Relaxed surfaces of La6Rh5 (Amm2)

Miller indices refer to the conventional cell with roughly a = 12.8 Å, b = 4.0 Å, c = 11.2 Å. A slab's termination, or an adsorbate's site, needn't be the most stable one. Unless it was free, the lattice is the bulk crystal's, which may come from another functional.

A (001) slab (12 La and 10 Rh atoms), relaxed in r2SCAN with the first 11 atoms held:
22
Lattice="3.949 0 0 0 12.6373 0 0 0 24.4631" pbc="T T F"
Rh 1.974 6.319 10.411
Rh 1.974 2.077 10.486
Rh 1.974 10.56 10.486
La 0 0 10.797
La 0 4.227 10.944
La 0 8.41 10.944
La 1.974 2.231 13.519
La 1.974 6.319 13.542
La 1.974 10.406 13.519
Rh 0 4.139 14.064
Rh 0 8.498 14.064
La 0 2.367 7.853
La 0 6.319 7.871
La 0 10.271 7.853
Rh 1.974 4.128 8.398
Rh 1.974 8.509 8.398
Rh 0 2.004 16.002
Rh 0 6.319 16.018
Rh 0 10.633 16.002
La 1.974 0 16.642
La 1.974 4.205 16.62
La 1.974 8.433 16.62

A (102) slab (12 La and 10 Rh atoms), relaxed in r2SCAN with the first 9 atoms held:
22
Lattice="3.949 0 0 1.9745 13.8629 0 0 0 25.7225" pbc="T T F"
La 3.949 9.811 11.048
La 1.974 2.922 11.143
Rh 3.949 0.901 11.713
Rh 1.974 8.039 12.42
La 3.949 6.075 12.707
La 3.949 12.992 13.015
Rh 1.974 10.867 13.389
La 3.949 2.008 14.542
La 3.949 9.179 14.735
La 1.974 10.322 7.853
Rh 3.949 8.637 8.365
La 3.949 13.529 9.425
La 1.974 6.637 9.477
Rh 3.949 4.796 10.142
Rh 1.974 12.008 10.468
Rh 1.974 4.209 14.291
Rh 1.974 7.013 15.276
Rh 1.974 0.255 15.691
La 3.949 5.293 16.222
La 1.974 12.232 16.232
Rh 3.949 10.27 17.471
La 1.974 8.546 17.875

A (104) slab (24 La and 20 Rh atoms), relaxed in r2SCAN with the first 19 atoms held:
44
Lattice="3.949 0 0 1.9745 25.9091 0 0 0 26.5454" pbc="T T F"
Rh 3.949 22.478 11.247
La 1.974 24.635 11.307
La 1.974 9.585 11.522
Rh 3.949 11.826 11.551
La 1.974 20.555 12.227
Rh 3.949 18.356 12.252
La 1.974 5.593 12.398
Rh 3.949 7.574 12.51
La 1.974 16.399 13.013
Rh 3.949 14.304 13.166
La 1.974 1.239 13.379
Rh 3.949 10.15 14.027
La 1.974 12.307 14.086
La 3.949 23.166 14.301
Rh 1.974 25.407 14.331
Rh 3.949 6.028 15.032
La 1.974 8.227 15.006
La 3.949 19.174 15.178
Rh 1.974 21.155 15.29
La 1.974 25.557 7.798
La 3.949 10.778 8.554
Rh 1.974 9.013 8.663
La 1.974 21.816 8.762
Rh 3.949 24.023 8.781
La 3.949 6.823 9.383
La 1.974 18.025 9.649
Rh 1.974 4.816 9.816
Rh 3.949 19.885 9.76
La 3.949 2.729 10.02
Rh 1.974 0.699 10.126
La 1.974 13.577 10.747
Rh 3.949 1.934 15.778
La 1.974 4.042 15.882
La 3.949 15.04 16.134
Rh 1.974 17.163 16.35
Rh 1.974 23.758 16.727
La 1.974 0.062 16.874
Rh 1.974 12.94 16.851
La 3.949 11.004 17.085
Rh 1.974 19.767 17.739
La 3.949 22.01 17.798
La 3.949 7.002 17.918
Rh 1.974 8.767 17.878
La 3.949 18.1 18.554

A (100) slab (12 La and 10 Rh atoms), relaxed in r2SCAN:
22
Lattice="3.949 0 0 0 11.398 0 0 0 28.2773" pbc="T T F"
La 0 1.393 8.042
Rh 1.974 0.951 9.705
La 0 9.451 9.937
La 1.974 4.381 10.041
Rh 0 6.972 10.197
Rh 1.974 10.393 11.82
La 0 1.553 11.948
Rh 0 4.719 11.999
La 1.974 7.337 12.218
Rh 1.974 0.994 13.987
La 0 9.883 14.117
La 1.974 4.184 14.161
Rh 0 6.693 14.291
La 0 1.638 16.06
La 1.974 7.252 16.329
Rh 1.974 10.418 16.278
Rh 0 4.694 16.458
Rh 1.974 1.273 18.081
La 0 10.08 18.236
La 1.974 3.752 18.34
Rh 0 6.65 18.572
La 1.974 7.092 20.236
